Relaxed crystal structures

CoInF6 (P-1), relaxed in r2SCAN+U:
{"group": "P-1", "cell": {"a": 5.057, "b": 5.074, "c": 5.489, "alpha": 63.18, "beta": 62.89, "gamma": 60.79}, "sites": [["Co", "1a", 0, 0, 0], ["In", "1h", 0.5, 0.5, 0.5], ["F", "2i", 0.1019, 0.3712, 0.763], ["F", "2i", 0.2326, 0.8928, 0.2428], ["F", "2i", 0.3775, 0.7639, 0.7572]]}

CoInF3 (Pm-3m), relaxed in r2SCAN+U:
{"group": "Pm-3m", "cell": {"a": 4.131}, "sites": [["Co", "1a", 0, 0, 0], ["In", "1b", 0.5, 0.5, 0.5], ["F", "3d", 0.5, 0, 0]]}

InF (P4/nmm), relaxed in r2SCAN+U:
{"group": "P4/nmm", "origin": 1, "cell": {"a": 3.949, "c": 5.109}, "sites": [["F", "2a", 0, 0, 0], ["In", "2c", 0, 0.5, 0.2776]]}

CoF4 (P21/c), relaxed in r2SCAN+U:
{"group": "P2_1/c", "cell": {"a": 5.464, "b": 4.969, "c": 5.187, "beta": 119.3}, "sites": [["Co", "2a", 0, 0, 0], ["F", "4e", 0.3286, 0.1208, 0.2053], ["F", "4e", 0.8902, 0.1713, 0.2416]]}
